Relaxed point defects in Sr2LaGa11O20 (Cm)

Each is one defect in a periodic cell, named by the atoms that it adds and removes. Nearby atoms may have rearranged, and its site needn't be the most stable one. Unless it was free, the lattice is the bulk crystal's, which may come from another functional.

Ga in place of one O atom (Ga23La2O39Sr4, charge -1), loosely relaxed in r2SCAN+rVV10:
68
Lattice="6.0159 5.812 4.8536 -6.0159 5.812 -4.8536 -3.1554 0 9.6464" pbc="T T T"
O -4.307 4.16 -3.427
Ga -4.915 4.247 -1.674
Ga -4.862 7.444 -1.709
O -4.567 5.83 -0.832
Ga -1.144 4.361 -0.381
Ga -1.214 7.579 -0.402
Sr -7.581 5.798 0.018
Sr -0.149 11.513 0.244
O 0.484 2.109 1.4
O -1.63 4.309 1.408
O -1.685 7.327 1.424
Sr -3.944 5.732 1.577
O 2.402 7.13 2.006
Ga -1.641 2.521 2.128
Ga -1.935 9.044 2.157
La 0.205 5.859 2.482
O -0.714 10.162 2.942
Ga -6.498 7.379 3.168
O -3.231 2.98 3.268
O -3.292 8.644 3.391
O -0.725 1.892 3.618
O -5.991 5.724 3.745
Ga 2.944 4.358 3.909
Ga 3.043 7.394 3.876
O -0.676 7.505 3.966
O -3.287 5.781 4.11
O 1.698 2.983 4.342
O 1.744 8.771 4.344
O -0.704 4.547 4.392
O 1.777 5.892 4.357
Ga -2.47 4.156 4.458
Ga -2.465 7.36 4.471
Ga 0.252 3.305 5.426
Ga 0.249 8.264 5.42
O 3.548 4.45 5.721
O 3.646 7.185 5.732
Sr -5.138 5.029 5.934
O -0.038 9.964 6.149
O -2.029 7.744 6.238
O -0.014 1.653 6.264
O -2.76 3.996 6.314
Ga 2.193 5.843 6.26
O 0.735 4.463 6.829
O 0.769 7.156 6.79
Ga -3.424 8.934 6.85
Ga -3.384 2.403 7.089
Ga -5.513 7.777 7.088
La -1.42 5.801 7.646
Ga -0.643 9.972 7.884
O -4.857 3.011 8.098
O 2.613 5.83 8.11
O -2.441 9.913 8.106
O -2.299 1.588 8.27
O -4.568 5.886 8.263
Ga 1.52 7.39 8.643
Ga 1.457 4.275 8.667
O -0.01 3.004 9.081
O 0.147 8.755 9.108
O 0.232 5.873 9.239
O -2.463 4.494 9.395
O -2.513 7.293 9.487
Ga -1.432 3.25 10.269
Ga -1.229 8.29 10.3
O 2.153 4.488 10.475
O 2.066 7.205 10.542
Ga 0.754 5.768 11.092
O -0.652 4.339 11.623
O 1.055 5.8 12.971

Ga in place of one O atom (Ga23La2O39Sr4, charge -3), loosely relaxed in r2SCAN+rVV10:
68
Lattice="6.0159 5.812 4.8536 -6.0159 5.812 -4.8536 -3.1554 0 9.6464" pbc="T T T"
O -4.408 4.24 -3.446
Ga -4.966 4.279 -1.667
O -4.5 5.876 -0.909
Ga -1.263 7.247 -0.432
Ga -0.831 4.026 -0.262
O 0.613 1.977 1.296
O -5.841 7.458 1.387
O -1.449 4.185 1.472
Sr -3.9 5.647 1.492
O -1.683 7.276 1.458
O 2.132 4.78 1.731
O 2.337 7.335 2.035
Ga -1.911 9.043 2.083
Ga -1.769 2.459 2.198
La 0.199 5.811 2.596
O -0.756 10.167 2.986
Ga 1.089 1.668 3.106
Ga -6.441 7.377 3.127
O -3.326 3.056 3.211
O -3.233 8.731 3.359
O -0.795 1.796 3.574
Ga 3.07 4.27 3.753
O -5.99 5.742 3.838
Ga 2.995 7.412 3.862
O -3.298 5.89 3.985
O -0.652 7.554 4.002
O 1.466 3.182 4.136
Ga -2.629 4.237 4.449
O 1.785 5.924 4.361
Ga -2.461 7.442 4.445
O 1.755 8.877 4.413
O -0.851 4.553 4.539
Sr 5.833 5.762 4.966
Ga 0.229 8.325 5.44
Ga 0.243 3.342 5.46
O 3.539 4.437 5.663
O 3.638 7.179 5.722
Sr -5.274 5.239 6.16
Ga 2.194 5.82 6.222
O -2.097 7.796 6.22
O -0.077 10.026 6.175
O -3.017 4.056 6.25
O 0.733 4.484 6.839
O 0.748 7.181 6.762
Ga -3.491 9.021 6.867
Ga -3.422 2.391 7.011
Ga -5.527 8.071 7.354
La -1.582 5.781 7.691
O -2.222 1.274 7.766
Ga -0.658 10.035 7.927
O 2.608 5.886 8.069
O -4.792 2.874 8.181
O -2.445 9.88 8.165
O -4.248 5.54 8.431
Ga 1.431 7.405 8.584
Ga 1.469 4.297 8.652
O -2.197 3.92 9.038
O 0.203 2.867 9.102
O 0.07 8.754 9.08
O 0.193 5.872 9.155
O -2.511 7.202 9.516
Sr 4.336 5.834 9.81
Ga -1.33 8.37 10.267
Ga -1.127 3.164 10.435
O 2.148 4.576 10.445
O 1.962 7.259 10.44
Ga 0.624 5.862 11.029
O 1.013 5.924 12.875

Ga in place of one O atom (Ga23La2O39Sr4, charge +2, atomic moments summing to 0.7 μB), loosely relaxed in r2SCAN+rVV10:
68
Lattice="6.0159 5.812 4.8536 -6.0159 5.812 -4.8536 -3.1554 0 9.6464" pbc="T T T"
Ga -4.851 7.361 -1.787
O -4.342 5.681 -1.214
O -1.552 5.879 -0.984
Ga -0.833 7.461 -0.424
Ga -0.972 4.266 -0.322
Sr -7.592 5.825 0.036
Sr -0.159 0.182 0.343
Sr -3.61 5.966 1.061
O 1.334 9.939 1.327
O -5.725 4.319 1.423
O -1.284 7.485 1.388
O -1.421 4.191 1.459
O 2.374 4.446 2.008
O 2.353 7.262 1.998
Ga -1.847 2.52 2.141
Ga -2.019 9.042 2.126
O -0.631 1.397 2.903
O -3.586 8.403 2.908
La -0.232 5.994 3.071
Ga 0.841 9.957 3.098
Ga -6.238 4.376 3.179
O -0.938 9.847 3.346
O -2.807 5.639 3.395
O -3.122 2.756 3.455
Ga 2.994 4.215 3.848
O -5.601 6.048 3.818
Ga 2.898 7.489 3.859
Ga -3.917 6.937 4.11
O 1.434 8.593 4.189
O 1.825 2.725 4.349
O 1.834 5.814 4.322
O -0.755 4.155 4.43
Ga -2.607 4.167 4.49
O -1.099 7.386 5.029
Ga 0.44 3.241 5.491
O -3.398 9.823 5.506
O 3.557 7.25 5.624
O 3.597 4.464 5.677
Ga 0.327 8.397 5.657
Ga -2.751 7.988 5.816
O -7.386 7.431 6.132
O -0.119 1.63 6.167
Ga 2.254 5.826 6.233
O -3.114 4.196 6.262
Sr -5.661 5.457 6.481
O 0.766 4.526 6.754
O 0.861 7.187 6.929
Ga -3.538 2.495 6.998
Ga -3.558 10.041 7.365
La -1.307 5.686 7.504
Ga -0.603 1.65 7.938
O -4.944 3.037 8.141
O 2.663 5.707 8.101
O -2.386 1.734 8.194
O -4.688 8.808 8.191
O -2.018 10.507 8.18
Ga 1.548 4.205 8.585
Ga 1.548 7.289 8.729
O 0.149 2.972 9.021
O -2.165 7.403 9.026
O -2.31 4.337 9.225
O 0.311 5.718 9.247
O 0.332 8.914 9.273
Ga -1.199 8.395 10.215
Ga -1.186 3.309 10.277
O 2.036 7.055 10.586
Ga 0.38 5.923 11.093
O 1.244 5.608 12.764

Ga in place of one O atom (Ga23La2O39Sr4, charge +4, atomic moments summing to 0.6 μB), loosely relaxed in r2SCAN+rVV10:
68
Lattice="6.0159 5.812 4.8536 -6.0159 5.812 -4.8536 -3.1554 0 9.6464" pbc="T T T"
Ga -4.95 4.261 -1.684
Ga -4.95 7.364 -1.683
O -4.208 5.812 -1.097
Ga -1.06 4.208 -0.345
Ga -1.06 7.421 -0.345
Sr -3.808 5.813 1.347
O 1.406 1.617 1.372
O -5.827 4.242 1.352
O -1.488 4.268 1.45
O -5.831 7.385 1.352
O -1.493 7.36 1.449
O 1.411 10.01 1.372
O 2.297 4.493 1.999
O 2.3 7.135 2
Ga -1.903 2.697 2.268
Ga -1.907 8.932 2.265
La 0.053 5.814 2.75
Ga -6.424 4.228 3.091
Ga -6.425 7.397 3.092
O -0.846 1.396 3.166
O -0.846 10.23 3.161
O -3.352 2.92 3.381
O -3.355 8.709 3.379
O -3.035 5.816 3.665
Ga 3.02 4.294 3.842
Ga 3.023 7.334 3.843
O -6.109 5.812 3.916
O 1.714 2.909 4.261
O -0.861 4.06 4.296
O -0.861 7.567 4.301
O 1.712 8.715 4.258
O 1.74 5.815 4.419
Ga -2.706 4.254 4.519
Sr -8.947 5.811 4.548
Ga -2.708 7.378 4.52
Ga 0.333 3.237 5.452
Ga 0.335 8.389 5.453
O 3.638 4.451 5.844
O 3.649 7.179 5.842
Ga 1.794 5.812 6.241
O -3.168 4.243 6.284
Sr -5.542 5.814 6.301
O -3.174 7.384 6.283
Ga -3.542 2.547 6.949
O 0.67 4.424 6.862
O 0.678 7.206 6.864
Ga -3.543 9.08 6.949
Ga 4.235 5.815 7.097
O -2.212 1.536 7.647
O -2.211 10.089 7.645
La -1.711 5.816 7.662
O -4.855 2.876 8.213
O -4.855 8.753 8.215
O -4.461 5.815 8.487
Ga 1.278 4.125 8.737
Ga 1.281 7.502 8.738
O 0.295 5.814 9.098
O 0.118 2.771 9.238
O -2.376 4.157 9.212
O -2.377 7.47 9.216
O 0.119 8.854 9.237
Ga -1.276 3.259 10.367
Sr 4.179 5.812 10.386
Ga -1.273 8.368 10.368
O 1.945 4.454 10.492
O 1.947 7.171 10.493
Ga 0.571 5.813 11.07
O 0.997 5.813 12.968

Ga in place of one O atom (Ga23La2O39Sr4, charge -2, atomic moments summing to 0.7 μB), loosely relaxed in r2SCAN+rVV10:
68
Lattice="6.0159 5.812 4.8536 -6.0159 5.812 -4.8536 -3.1554 0 9.6464" pbc="T T T"
O -4.318 4.211 -3.448
Ga -4.928 4.269 -1.69
O -4.588 5.855 -0.847
Ga -1.259 7.375 -0.399
Ga -1.023 4.19 -0.348
Sr -0.192 11.523 0.204
O 0.527 2.041 1.341
O -1.524 4.264 1.43
O -1.744 7.281 1.46
Sr -3.955 5.688 1.562
O 2.245 4.624 1.884
O 2.405 7.252 2.005
Ga -1.679 2.502 2.134
Ga -1.947 9.041 2.098
La 0.196 5.891 2.51
O -0.723 10.163 2.895
Ga 1.128 1.651 3.122
Ga -6.481 7.372 3.142
O -3.276 3.036 3.215
O -3.267 8.704 3.388
O -0.763 1.87 3.581
O -5.937 5.718 3.714
Ga 2.963 4.331 3.8
Ga 3.026 7.399 3.86
O -0.67 7.548 3.991
O -3.293 5.84 4.082
O 1.609 3.052 4.275
O 1.778 5.918 4.347
Ga -2.519 4.195 4.432
O -0.749 4.564 4.422
O 1.761 8.832 4.367
Ga -2.464 7.416 4.472
Sr -1.595 11.619 4.861
Ga 0.233 3.334 5.431
Ga 0.259 8.292 5.419
O 3.526 4.441 5.669
O 3.639 7.187 5.716
Sr -5.166 5.139 5.993
O -0.086 9.981 6.139
O 0.039 1.664 6.24
Ga 2.184 5.832 6.227
O -2.832 4.009 6.267
O -2.104 7.766 6.252
O 0.716 4.48 6.83
O 0.755 7.167 6.768
Ga -3.485 9.002 6.857
Ga -3.375 2.392 7.044
Ga -5.547 7.972 7.24
La -1.491 5.795 7.641
Ga -0.67 9.996 7.885
O -2.279 1.363 8.029
O -4.818 2.914 8.116
O 2.606 5.862 8.073
O -2.45 9.843 8.18
O -4.475 5.69 8.325
Ga 1.489 7.415 8.595
Ga 1.453 4.298 8.661
O 0.072 2.938 9.089
O 0.094 8.743 9.07
O -2.351 4.187 9.163
O 0.211 5.87 9.196
O -2.539 7.17 9.597
Ga -1.292 8.332 10.266
Ga -1.301 3.215 10.354
O 2.158 4.566 10.459
O 2.019 7.257 10.469
Ga 0.698 5.854 11.054
O 1.033 5.834 12.918

Ga in place of one Sr atom (Ga23La2O40Sr3, charge +1), loosely relaxed in r2SCAN+rVV10:
68
Lattice="6.0159 5.812 4.8536 -6.0159 5.812 -4.8536 -3.1554 0 9.6464" pbc="T T T"
O -4.327 5.811 -1.282
O -1.695 5.812 -0.751
Ga -0.95 4.22 -0.257
Ga -0.951 7.404 -0.258
Sr -3.726 5.815 1.129
O 1.441 1.724 1.261
O 1.438 9.902 1.259
O -5.874 4.247 1.396
O -5.88 7.377 1.396
O -1.246 4.088 1.564
O -1.248 7.535 1.563
O 2.451 4.483 2.012
O 2.456 7.145 2.012
Ga -1.892 2.444 2.214
Ga -1.893 9.179 2.213
La -0.008 5.811 2.932
Ga 0.962 1.587 3.015
Ga 0.962 10.035 3.014
Ga -6.362 4.228 3.156
Ga -6.364 7.393 3.157
O -3.321 2.948 3.314
O -3.321 8.676 3.314
O -0.798 1.656 3.429
O -0.798 9.966 3.428
O -3.057 5.813 3.541
Ga 3.011 4.212 3.891
Ga 3.014 7.409 3.894
O -6.132 5.81 4.01
O 1.65 2.876 4.199
O 1.65 8.743 4.196
O 1.833 5.812 4.343
Ga -2.743 4.255 4.456
Ga -2.743 7.37 4.456
O -0.902 4.337 4.652
O -0.903 7.287 4.657
Ga 0.352 3.238 5.466
Ga 0.354 8.385 5.466
O 3.469 4.387 5.73
O 3.477 7.23 5.732
O -3.255 4.276 6.241
O -3.258 7.345 6.24
Ga 2.222 5.811 6.261
Sr -5.653 5.814 6.449
O 0.748 4.451 6.811
O 0.751 7.173 6.811
Ga -3.574 2.604 6.944
Ga -3.576 9.018 6.942
La -1.37 5.812 7.358
O -2.265 1.534 7.858
O -2.263 10.087 7.852
O 2.621 5.811 8.128
O -4.833 2.946 8.245
O -4.837 8.674 8.241
Ga 1.46 4.289 8.645
Ga 1.462 7.334 8.646
O -2.303 4.249 9.06
O -2.303 7.377 9.061
O 0.188 2.894 9.151
O 0.191 5.812 9.169
O 0.187 8.727 9.15
Sr 4.343 5.81 9.877
Ga -1.216 3.372 10.276
Ga -1.216 8.252 10.276
O 2.019 4.455 10.537
O 2.024 7.166 10.539
Ga 0.626 5.812 11.041
O 1.211 5.809 13.033
Ga 2.995 5.809 13.35

Ga in place of one Sr atom (Ga23La2O40Sr3, charge -1), relaxed in r2SCAN+rVV10:
68
Lattice="6.0159 5.812 4.8536 -6.0159 5.812 -4.8536 -3.1554 0 9.6464" pbc="T T T"
Ga -4.816 4.255 -1.734
Ga -4.82 7.365 -1.731
O -4.548 5.809 -0.817
Ga -1.178 4.251 -0.375
Ga -1.181 7.371 -0.373
Sr -7.497 5.81 -0.175
O -1.727 4.257 1.396
O -1.733 7.364 1.396
Sr -3.937 5.809 1.579
O 2.346 4.444 1.987
O 2.349 7.179 1.987
Ga -1.947 2.557 2.134
Ga -1.946 9.066 2.133
La 0.134 5.811 2.536
O -0.627 1.55 2.879
O -0.622 10.075 2.869
O -3.258 2.912 3.413
O -3.253 8.715 3.416
O -5.816 5.808 3.572
Ga 3.006 4.279 3.833
Ga 3.009 7.342 3.834
O -3.074 5.814 3.888
O -0.743 4.198 4.171
O -0.741 7.428 4.17
O 1.753 2.857 4.293
O 1.713 5.812 4.318
O 1.755 8.764 4.293
Ga -2.559 4.213 4.555
Ga -2.557 7.413 4.557
Sr 5.815 5.81 5.193
Ga 0.331 3.339 5.404
Ga 0.334 8.282 5.404
O 3.499 4.436 5.7
O 3.503 7.184 5.702
Ga -5.601 5.812 5.887
O -0.135 1.682 6.107
O -0.135 9.939 6.106
O -7.381 4.277 6.163
Ga 2.139 5.81 6.221
O -7.39 7.344 6.165
O -2.598 3.962 6.385
O -2.594 7.663 6.387
O 0.731 4.473 6.781
O 0.732 7.147 6.78
Ga -3.43 2.421 7.051
Ga -3.433 9.201 7.052
La -1.593 5.809 7.723
Ga -0.555 1.587 7.904
Ga -0.559 10.032 7.903
O 2.577 5.811 8.1
O -2.339 1.557 8.233
O -4.846 2.891 8.162
O -4.849 8.73 8.162
O -2.343 10.061 8.236
O -4.625 5.811 8.398
Ga 1.437 4.282 8.654
Ga 1.438 7.339 8.653
O 0.078 2.951 8.996
O 0.069 8.661 8.988
O 0.174 5.81 9.22
O -2.489 4.298 9.489
O -2.492 7.319 9.498
Ga -1.204 3.234 10.293
Ga -1.205 8.387 10.293
O 1.992 4.435 10.534
O 1.994 7.186 10.533
Ga 0.655 5.811 11.094
O 1.024 5.81 12.965

Ga in place of one La atom (Ga23LaO40Sr4, charge -2), relaxed in r2SCAN+rVV10:
68
Lattice="6.0159 5.812 4.8536 -6.0159 5.812 -4.8536 -3.1554 0 9.6464" pbc="T T T"
Ga -4.917 4.224 -1.749
Ga -4.915 7.396 -1.748
O -4.52 5.809 -0.953
O -1.777 5.814 -0.984
Ga -1.097 4.248 -0.347
Ga -1.094 7.379 -0.347
Sr -7.608 5.81 0.02
O 1.641 1.602 1.34
O 1.642 10.02 1.341
Sr -3.82 5.815 1.386
O -1.548 4.194 1.454
O -1.544 7.428 1.455
O 2.323 4.452 1.985
O 2.323 7.169 1.985
Ga -1.94 2.503 2.158
Ga -1.942 9.119 2.157
La 0.031 5.808 2.75
O -0.713 1.577 3.119
Ga -6.5 4.225 3.075
Ga -6.505 7.398 3.075
O -0.714 10.042 3.12
O -3.262 2.935 3.373
O -3.266 8.684 3.369
O -2.925 5.811 3.648
O -5.866 5.812 3.744
Ga 3.022 4.281 3.821
Ga 3.024 7.34 3.82
O 1.759 2.862 4.27
O 1.765 5.811 4.344
O 1.755 8.754 4.266
O -0.777 4.194 4.365
O -0.779 7.427 4.37
Ga -2.613 4.24 4.526
Ga -2.615 7.383 4.526
Sr 5.92 5.81 4.974
Ga 0.392 3.312 5.464
Ga 0.393 8.31 5.466
O 3.66 4.46 5.652
O 3.663 7.161 5.652
O -3.407 4.131 6.144
O -3.412 7.49 6.143
O 0.016 1.631 6.156
Sr -5.321 5.809 6.186
Ga 2.266 5.812 6.241
O 0.025 9.993 6.157
O 1.013 4.398 6.752
O 1.021 7.232 6.755
Ga -3.522 2.491 6.96
Ga -3.521 9.131 6.957
O -2.309 1.6 8.003
Ga -1.539 5.813 7.984
O -2.306 10.031 7.99
O 2.65 5.81 8.129
O -4.858 2.914 8.185
O -4.853 8.715 8.189
Ga 1.438 4.29 8.624
Ga 1.442 7.333 8.628
O 0.121 2.911 9.056
O 0.128 8.716 9.061
O 0.155 5.814 9.162
O -2.43 4.328 9.337
O -2.427 7.305 9.33
Ga -1.227 3.295 10.262
Ga -1.222 8.328 10.263
O 1.975 4.47 10.496
O 1.981 7.147 10.5
Ga 0.611 5.809 11.043
O 1.026 5.811 12.907

Ga in place of one La atom (Ga23LaO40Sr4, charge -1, atomic moments summing to 0.7 μB), loosely relaxed in r2SCAN+rVV10:
68
Lattice="6.0159 5.812 4.8536 -6.0159 5.812 -4.8536 -3.1554 0 9.6464" pbc="T T T"
Ga -4.913 4.23 -1.747
Ga -4.912 7.391 -1.747
O -4.475 5.81 -0.963
O -1.709 5.814 -1.031
Ga -1.106 4.236 -0.367
Ga -1.103 7.39 -0.366
O 1.632 1.601 1.335
O 1.632 10.02 1.335
O -1.499 4.178 1.435
Sr -3.854 5.816 1.407
O -1.496 7.445 1.436
O 2.311 4.457 1.973
O 2.312 7.164 1.972
Ga -1.928 2.499 2.152
Ga -1.93 9.124 2.151
La 0.019 5.809 2.77
O -0.71 1.565 3.113
Ga -6.509 4.233 3.066
Ga -6.515 7.39 3.065
O -0.711 10.055 3.114
O -3.262 2.944 3.356
O -3.265 8.676 3.353
O -5.862 5.812 3.737
O -2.924 5.811 3.657
Ga 3.013 4.281 3.823
Ga 3.015 7.34 3.823
O 1.763 2.857 4.271
O 1.757 5.811 4.344
O 1.76 8.759 4.265
O -0.77 4.187 4.357
O -0.772 7.435 4.363
Ga -2.601 4.233 4.52
Ga -2.604 7.389 4.52
Sr 5.905 5.81 4.985
Ga 0.393 3.3 5.46
Ga 0.394 8.324 5.462
O 3.626 4.458 5.659
O 3.63 7.163 5.659
O 0.009 1.621 6.148
O 0.018 10.005 6.15
O -3.296 4.148 6.191
Sr -5.301 5.809 6.162
Ga 2.228 5.812 6.24
O -3.302 7.473 6.19
O 0.938 4.415 6.763
O 0.947 7.215 6.766
Ga -3.512 2.481 6.946
Ga -3.511 9.14 6.944
O -2.317 1.605 8.017
O -2.313 10.023 8.005
O 2.612 5.81 8.131
O -4.856 2.91 8.165
O -4.851 8.719 8.169
Ga -1.576 5.813 8.3
Ga 1.442 4.265 8.607
Ga 1.446 7.357 8.611
O 0.12 2.903 9.051
O 0.126 8.723 9.056
O 0.109 5.813 9.154
O -2.403 4.349 9.292
O -2.401 7.281 9.289
Sr 4.424 5.81 9.709
Ga -1.21 3.276 10.269
Ga -1.205 8.346 10.27
O 1.94 4.464 10.483
O 1.946 7.152 10.487
Ga 0.603 5.809 11.057
O 1.015 5.811 12.911
